Relaxed point defects in InSc3O6 (Ia-3)

Each is one defect in a periodic cell, named by the atoms that it adds and removes. Nearby atoms may have rearranged, and its site needn't be the most stable one. Unless it was free, the lattice is the bulk crystal's, which may come from another functional.

One O vacancy (In8O47Sc24), relaxed in HSE06:
79
Lattice="0 0 -9.9104 0 9.9104 0 9.9104 9.9104 -9.9104" pbc="T T T"
O 8.864 11.413 -18.658
O 8.75 15.907 -18.331
Sc 9.576 9.929 -17.352
In 7.448 17.341 -17.357
O 8.72 13.828 -16.375
O 8.855 18.332 -16.044
O 8.379 11.093 -15.931
O 6.447 16.047 -15.918
Sc 9.901 12.394 -15.216
Sc 7.425 9.593 -14.889
Sc 7.439 14.545 -14.88
Sc 4.986 12.478 -14.482
Sc 9.888 17.343 -14.543
O 6.449 11.106 -13.835
O 8.402 16.04 -13.83
O 3.901 6.492 -13.711
O 5.997 8.433 -13.72
O 8.848 13.377 -13.702
O 3.787 10.986 -13.504
O 8.729 8.879 -13.381
O 6.115 13.835 -13.37
Sc 4.599 4.984 -12.385
In 7.431 7.446 -12.402
Sc 5.281 9.929 -12.421
In 7.451 12.394 -12.383
Sc 9.576 14.864 -12.386
O 3.777 8.889 -11.447
O 8.745 10.962 -11.404
O 6.126 15.918 -11.428
O 6.002 11.42 -11.108
O 3.904 13.362 -11.106
O 8.863 16.373 -11.092
O 3.456 6.126 -10.965
O 6.444 8.757 -10.984
O 1.506 11.088 -10.972
O 8.425 13.701 -10.95
Sc 4.961 7.426 -10.283
Sc 2.47 4.596 -9.876
Sc 2.473 9.6 -9.932
Sc 7.443 10.251 -9.928
Sc 7.445 15.205 -9.916
Sc 0.001 7.431 -9.58
Sc 4.948 12.4 -9.601
O 1.5 6.129 -8.869
O 8.411 8.743 -8.885
O 3.523 11.047 -8.926
O 6.468 13.708 -8.866
O 6.01 6.471 -8.764
O 3.908 8.378 -8.779
O 1.095 3.446 -8.71
O 3.824 3.952 -8.45
O 1.173 8.881 -8.426
O 6.135 10.962 -8.43
Sc 4.641 9.847 -7.578
Sc 5.291 14.891 -7.458
Sc 0.361 4.917 -7.447
In 2.459 7.455 -7.443
In 7.429 12.398 -7.448
In 2.8 12.377 -7.117
O 3.782 6.052 -6.468
O 6.122 8.869 -6.49
O 1.115 10.919 -6.391
O 1.049 6.486 -6.13
O 3.477 8.865 -6.055
O 5.967 13.36 -6.13
O 1.444 3.831 -5.952
Sc 4.951 7.465 -5.313
Sc 2.46 5.326 -4.959
Sc 2.368 10.209 -4.94
O 3.454 3.825 -3.907
O 1.479 8.733 -3.91
O 1.017 1.507 -3.765
O 1.157 6.013 -3.458
In 2.467 2.491 -2.501
In 2.463 7.431 -2.468
Sc 0.31 9.92 -2.463
O 1.169 3.914 -1.501
O 1.034 8.419 -1.177
Sc 0.041 2.497 -0.292
